Relaxed surfaces of TiVN4ZnLi (Pc)

Miller indices refer to the conventional cell with roughly a = 5.2 Å, b = 6.0 Å, c = 5.2 Å, beta = 90.2°. A slab's termination, or an adsorbate's site, needn't be the most stable one. Unless it was free, the lattice is the bulk crystal's, which may come from another functional.

A (102) slab (10 Li, 40 N, 10 Ti, 10 V and 10 Zn atoms), relaxed in r2SCAN with the first 24 atoms held:
80
Lattice="6.0733 0 0 0 11.6724 0 0 0 24.944" pbc="T T F"
Zn 5.223 2.897 10.631
Li 2.24 3.005 10.61
Zn 0.851 8.733 10.631
Li 3.833 8.841 10.61
N 3.743 0.103 11.992
N 2.33 5.939 11.992
N 0.83 0.051 12.052
N 5.243 5.888 12.052
V 3.59 4.83 12.171
V 2.483 10.667 12.171
Ti 0.632 4.567 12.347
Ti 5.441 10.403 12.347
N 5.421 3.1 12.648
N 0.652 8.937 12.648
N 2.354 3.228 12.668
N 3.719 9.064 12.668
Li 3.833 1.843 12.931
Li 2.24 7.679 12.931
Zn 0.851 1.734 12.952
Zn 5.223 7.571 12.952
N 3.743 4.777 14.313
N 2.33 10.613 14.313
N 0.83 4.725 14.373
N 5.243 10.562 14.373
N 3.758 2.238 7.332
N 2.315 8.075 7.332
N 0.9 2.362 7.489
N 5.173 8.198 7.489
Li 3.901 4.197 7.713
Li 2.172 10.033 7.713
Ti 5.481 1.237 7.821
V 2.409 1.352 7.822
Ti 0.593 7.073 7.821
V 3.664 7.188 7.822
N 5.429 5.554 7.942
N 0.645 11.39 7.942
Zn 0.789 4.171 8.008
Zn 5.284 10.007 8.008
N 2.386 5.499 8.067
N 3.687 11.336 8.067
N 5.309 1.219 9.729
N 2.446 1.272 9.68
N 0.765 7.055 9.729
N 3.627 7.108 9.68
V 2.439 5.803 9.805
V 3.634 11.639 9.805
Ti 5.432 5.655 9.966
Ti 0.641 11.491 9.966
N 0.671 4.292 10.297
N 5.402 10.128 10.297
N 3.724 4.357 10.361
N 2.349 10.194 10.361
V 2.467 3.68 14.491
V 3.607 9.516 14.491
Ti 5.409 3.445 14.681
Ti 0.664 9.281 14.681
N 0.608 1.924 14.948
N 3.684 2.071 14.929
N 5.465 7.76 14.948
N 2.389 7.907 14.929
Li 2.256 0.693 15.127
Li 3.817 6.529 15.127
Zn 5.183 0.55 15.277
Zn 0.891 6.386 15.277
V 3.503 2.359 16.719
N 2.313 3.578 16.663
V 2.57 8.195 16.719
N 3.76 9.415 16.663
N 5.21 3.458 16.769
N 0.863 9.294 16.769
Ti 0.641 2.065 16.862
Ti 5.432 7.901 16.862
N 2.374 0.937 17.21
N 3.7 6.774 17.21
N 5.495 0.683 17.275
Zn 5.099 5.289 17.278
N 0.578 6.519 17.275
Zn 0.974 11.125 17.278
Li 2.182 5.432 17.527
Li 3.891 11.268 17.527

A (010) slab (4 Li, 16 N, 4 Ti, 4 V and 4 Zn atoms), relaxed in r2SCAN with the first 16 atoms held:
32
Lattice="5.1914 0 0 0.0178 5.2184 0 0 0 25.7393" pbc="T T F"
Ti 0.019 0.11 10.465
N 3.54 1.287 10.485
Zn 1.828 2.372 10.684
N 1.776 4.28 10.663
Li 4.356 2.285 12.073
N 0.905 1.164 12.187
N 4.296 4.261 12.163
V 2.356 5.172 12.316
V 4.952 5.172 13.423
N 3.501 1.164 13.552
N 1.7 4.261 13.576
Li 1.76 2.285 13.666
Zn 4.424 2.372 15.056
N 4.372 4.28 15.076
Ti 2.615 0.11 15.274
N 0.944 1.287 15.254
Li 2.531 2.891 6.919
N 1.58 4.652 7.249
N 3.771 1.33 7.45
V 0.157 0.296 7.764
Ti 2.736 0.3 8.712
N 4.438 4.377 8.863
N 0.942 1.292 9.064
Zn 4.409 2.487 9.08
N 3.538 1.292 16.675
Zn 1.813 2.487 16.659
N 1.842 4.377 16.877
Ti 0.14 0.3 17.027
V 2.753 0.296 17.975
N 1.176 1.33 18.29
N 4.175 4.652 18.49
Li 5.126 2.891 18.82

A (12-1) slab (10 Li, 40 N, 10 Ti, 10 V and 10 Zn atoms), relaxed in r2SCAN with the first 22 atoms held:
80
Lattice="7.3483 0 0 -0.0383 9.5525 0 0 0 25.0595" pbc="T T F"
Li 5.138 2.208 10.62
Li 6.965 4.643 10.678
Zn 3.258 9.539 10.65
N 3.732 5.21 12.038
N 1.864 2.782 12.095
N 5.56 7.689 12.147
N 0.037 0.46 12.176
Ti 3.59 7.179 12.311
V 7.2 2.117 12.445
Ti 1.763 4.952 12.506
N 5.331 2.071 12.649
N 1.578 6.916 12.553
N 7.099 4.664 12.719
N 3.466 9.333 12.768
V 5.335 9.542 12.762
Zn 5.123 4.189 12.853
Li 3.31 1.798 13.022
Zn 6.951 6.693 12.994
Li 1.444 8.915 12.964
N 0.077 2.365 14.382
N 5.519 9.488 14.439
N 1.905 4.843 14.491
N 0.524 9.45 7.213
N 3.743 1.421 7.447
N 5.561 3.94 7.438
Zn 7.107 2.905 7.527
N 1.68 3.088 7.65
N 0.006 6.264 7.577
Ti 1.939 1.236 7.825
Ti 3.759 3.314 7.783
V 7.054 7.881 7.903
N 7.057 0.852 7.952
Li 1.5 5.047 8.039
N 5.25 7.782 8.024
Zn 5.086 0.299 8.089
V 5.454 5.639 8.112
N 3.517 5.421 8.186
Li 3.334 7.371 8.263
N 1.92 1.032 9.814
N 3.71 3.288 9.782
N 5.52 5.597 9.822
N 0.015 8.062 9.777
Ti 7.341 0.511 9.956
V 3.542 4.978 10.015
N 5.276 0.233 10.241
Ti 5.385 7.855 10.171
N 1.625 4.901 10.333
V 1.63 2.88 10.423
N 3.365 7.528 10.385
N 7.164 2.587 10.499
Zn 1.41 6.957 10.458
N 3.68 7.182 14.559
Ti 0.03 4.336 14.652
V 3.594 8.926 14.675
Ti 5.566 1.917 14.843
N 3.435 1.719 15.041
N 5.211 4.073 15.004
N 7.098 6.457 15.045
V 1.871 6.757 15.01
N 1.587 8.797 15.048
Zn 1.447 1.332 15.197
Li 5.111 6.114 15.178
Zn 3.197 3.732 15.26
Li 6.956 8.465 15.251
V 5.246 4.028 16.832
N 0.036 4.418 16.843
V 7.148 6.14 16.817
N 1.83 6.718 16.759
Ti 3.567 1.49 16.938
N 5.582 2.04 16.858
Ti 1.64 8.784 16.982
N 3.687 9.118 16.966
N 5.328 5.995 17.224
N 1.607 1.279 17.295
N 3.553 3.728 17.323
Zn 5.192 8.044 17.342
Zn 7.006 0.911 17.412
N 7.088 8.462 17.374
Li 1.52 3.298 17.58
Li 3.366 5.727 17.562

A (12-1) slab (10 Li, 40 N, 10 Ti, 10 V and 10 Zn atoms), relaxed in r2SCAN with the first 22 atoms held:
80
Lattice="7.3483 0 0 -0.0383 9.5525 0 0 0 25.0595" pbc="T T F"
Li 5.138 2.208 10.62
Li 6.965 4.643 10.678
Zn 3.258 9.539 10.65
N 3.732 5.21 12.038
N 1.864 2.782 12.095
N 5.56 7.689 12.147
N 0.037 0.46 12.176
Ti 3.59 7.179 12.311
V 7.2 2.117 12.445
Ti 1.763 4.952 12.506
N 5.331 2.071 12.649
N 1.578 6.916 12.553
N 7.099 4.664 12.719
N 3.466 9.333 12.768
V 5.335 9.542 12.762
Zn 5.123 4.189 12.853
Li 3.31 1.798 13.022
Zn 6.951 6.693 12.994
Li 1.444 8.915 12.964
N 0.077 2.365 14.382
N 5.519 9.488 14.439
N 1.905 4.843 14.491
N 0.529 9.445 7.209
N 3.744 1.418 7.445
N 5.563 3.936 7.438
Zn 7.109 2.901 7.526
N 1.682 3.085 7.648
N 0.01 6.259 7.577
Ti 1.941 1.233 7.824
Ti 3.76 3.311 7.783
N 7.061 0.847 7.948
V 7.057 7.877 7.901
Li 1.502 5.043 8.033
N 5.253 7.777 8.021
Zn 5.089 0.296 8.083
V 5.456 5.635 8.111
N 3.519 5.418 8.185
Li 3.337 7.367 8.258
N 1.92 1.029 9.812
N 3.709 3.286 9.782
N 5.52 5.594 9.821
N 0.015 8.06 9.776
Ti 7.339 0.51 9.952
V 3.543 4.977 10.014
N 5.277 0.229 10.23
Ti 5.383 7.854 10.165
N 1.625 4.9 10.338
V 1.631 2.877 10.424
N 3.367 7.523 10.381
N 7.165 2.585 10.495
Zn 1.413 6.954 10.451
N 3.694 7.198 14.54
Ti 7.316 4.302 14.647
V 3.582 8.853 14.801
Ti 5.535 1.945 14.901
N 5.265 4.141 15.001
V 1.742 6.631 14.992
N 7.144 6.551 14.991
N 1.624 8.846 15.021
N 3.439 1.852 15.06
Li 5.166 6.155 15.107
Zn 1.47 1.372 15.226
Li 7.003 8.517 15.202
Zn 3.256 3.845 15.344
N 5.574 1.857 16.793
V 0.023 6.283 16.799
N 3.702 9.096 16.752
Ti 3.585 1.65 16.94
V 5.347 4.284 16.881
N 7.295 4.442 16.922
N 1.849 6.75 16.883
Ti 1.707 8.761 16.96
N 5.206 6.005 17.155
Zn 5.176 8.006 17.244
N 1.621 1.239 17.347
N 7.085 8.364 17.311
Zn 7.033 0.833 17.408
N 3.617 3.666 17.396
Li 1.467 3.294 17.63
Li 3.285 5.643 17.632

A (11-1) slab (8 Li, 32 N, 8 Ti, 8 V and 8 Zn atoms), relaxed in r2SCAN with the first 25 atoms held:
64
Lattice="7.3483 0 0 3.655 7.1046 0 0 0 27.0073" pbc="T T F"
Li 6.965 4.76 11.151
N 1.905 1.015 11.534
V 1.68 2.967 11.503
N 7.159 2.772 11.577
Ti 7.283 0.588 11.856
Li 5.138 2.442 11.901
N 5.272 0.419 12.172
N 3.732 5.744 12.248
Zn 3.296 0.354 12.662
Ti 9.111 5.655 12.776
N 1.864 3.47 13.103
N 7.099 5.452 13.071
Zn 5.123 5.048 13.354
V 7.2 2.957 13.653
N 7.385 1.305 13.946
N 5.331 2.981 13.861
Li 3.31 2.847 14.303
N 3.504 0.859 14.729
V 5.373 1.054 14.654
N 9.253 6.206 14.685
Ti 7.283 5.78 15.008
Li 1.483 0.529 15.052
N 5.272 5.611 15.324
N 7.425 3.831 15.399
Zn 3.296 5.546 15.813
V 6.921 6.704 7.426
N 5.224 6.646 7.637
N 7.283 5.107 7.685
Li 3.336 6.478 8.061
N 5.493 2.91 8.466
N 3.479 4.575 8.54
V 5.406 4.751 8.476
Li 8.818 4.29 8.653
N 3.76 0.506 8.921
N 1.636 2.328 9.02
Ti 3.65 2.648 8.964
Zn 7.008 2.258 9.387
Ti 1.713 0.535 9.57
N 7.093 0.236 9.884
N 5.522 5.334 10.055
Zn 8.747 6.969 10.182
V 3.503 4.917 10.537
N 8.99 4.918 10.703
N 3.697 3.199 10.816
Ti 5.472 3.75 15.946
N 3.421 3.496 16.179
N 5.549 1.548 16.27
Zn 8.8 3.121 16.515
V 3.615 1.051 16.857
N 1.646 1.098 17.055
N 7.432 6.507 17.092
Li 7.002 0.816 17.429
N 3.485 5.989 17.782
N 5.559 4.269 17.866
V 5.328 6.213 17.851
Ti 3.489 3.964 18.023
Li 8.906 5.802 18.263
N 9.001 3.82 18.514
N 3.722 1.952 18.585
Zn 7.114 3.651 18.755
Ti 1.662 1.649 18.963
Zn 5.369 1.679 19.3
N 7.165 1.755 19.366
N 5.612 6.869 19.352
